Relaxed structures: CaFI on ZrSeS

In the stack, the two sheets are strained by up to about 3% to share a cell.

The stack (Ca24F24I24S15Se15Zr15), relaxed in r2SCAN+rVV10:
117
Lattice="11.241 0 0 -5.6205 16.5482 0 0 0 26.4383" pbc="T T F"
Se -0.009 2.196 7.021
Se 3.751 2.196 7.019
Se 7.493 2.198 7.028
Se 1.871 5.511 7.015
Se 5.625 5.508 7.025
Se 9.362 5.508 7.027
Se -0.004 8.82 7.021
Se 3.749 8.821 7.018
Se 7.494 8.813 7.027
Se -1.871 12.123 7.025
Se 1.875 12.132 7.022
Se 5.62 12.125 7.025
Se -3.75 15.431 7.018
Se 0.002 15.437 7.023
Se 3.74 15.439 7.024
Zr 1.873 3.308 8.609
Zr 5.621 3.305 8.626
Zr 9.367 3.304 8.629
Zr -0.005 6.619 8.617
Zr 3.744 6.62 8.613
Zr 7.49 6.616 8.63
Zr -1.869 9.924 8.625
Zr 1.877 9.93 8.617
Zr 5.624 9.924 8.624
Zr -3.748 13.233 8.619
Zr 0 13.235 8.624
Zr 3.746 13.237 8.625
Zr -1.874 16.541 8.614
Zr 1.873 16.543 8.63
Zr 5.619 16.541 8.618
S 1.875 1.108 9.962
S 5.614 1.114 9.989
S 9.371 1.114 9.994
S 0.006 4.426 9.975
S 3.738 4.427 9.967
S 7.491 4.424 10.001
S -1.871 7.732 9.993
S 1.873 7.743 9.965
S 5.613 7.735 9.989
S -3.747 11.036 9.985
S 0.003 11.046 9.985
S 3.743 11.048 9.983
S -1.877 14.346 9.977
S 5.623 14.35 9.983
S 1.873 14.357 9.995
I 1.712 1.558 13.594
I 7.338 1.551 13.561
I -1.107 4.307 13.577
I 4.537 4.305 13.587
I 1.713 7.051 13.589
I 7.338 7.065 13.562
I -1.099 9.819 13.563
I 4.529 9.814 13.566
I -3.906 12.591 13.563
I 1.715 12.572 13.557
I -1.088 15.348 13.57
I 4.517 15.344 13.563
Ca 4.529 1.549 15.244
Ca 10.143 1.55 15.243
Ca 1.715 4.307 15.248
Ca 7.337 4.307 15.241
Ca -1.097 7.065 15.242
Ca 4.529 7.065 15.243
Ca 1.715 9.824 15.241
Ca 7.337 9.822 15.239
Ca -1.094 12.581 15.239
Ca 4.525 12.582 15.239
Ca -3.905 15.339 15.242
Ca 1.716 15.34 15.239
F 0.31 0.169 16.522
F 3.122 0.169 16.522
F 5.933 0.171 16.522
F 8.741 0.17 16.521
F 0.309 2.929 16.524
F 3.122 2.929 16.524
F 5.933 2.927 16.523
F 8.741 2.928 16.524
F 0.309 5.686 16.524
F 3.122 5.687 16.524
F 5.933 5.688 16.523
F 8.741 5.688 16.523
F -2.5 8.445 16.522
F 0.31 8.446 16.521
F 3.122 8.446 16.521
F 5.933 8.445 16.522
F -2.499 11.203 16.52
F 0.311 11.203 16.52
F 3.122 11.203 16.52
F 5.932 11.203 16.52
F -2.498 13.96 16.52
F 0.312 13.96 16.519
F 3.121 13.96 16.52
F 5.931 13.961 16.52
Ca 1.716 1.549 17.802
Ca 7.336 1.549 17.804
Ca -1.095 4.307 17.803
Ca 4.527 4.307 17.803
Ca 1.716 7.065 17.802
Ca 7.336 7.065 17.804
Ca -1.095 9.823 17.803
Ca 4.526 9.823 17.803
Ca -3.905 12.581 17.803
Ca 1.716 12.581 17.803
Ca -1.094 15.339 17.803
Ca 4.526 15.34 17.803
I 4.525 1.549 19.472
I 10.146 1.549 19.472
I 1.715 4.307 19.472
I 7.335 4.307 19.472
I -1.095 7.065 19.472
I 4.525 7.065 19.472
I 1.715 9.823 19.471
I 7.335 9.823 19.472
I -1.095 12.581 19.471
I 4.525 12.581 19.471
I -3.906 15.339 19.471
I 1.715 15.339 19.472
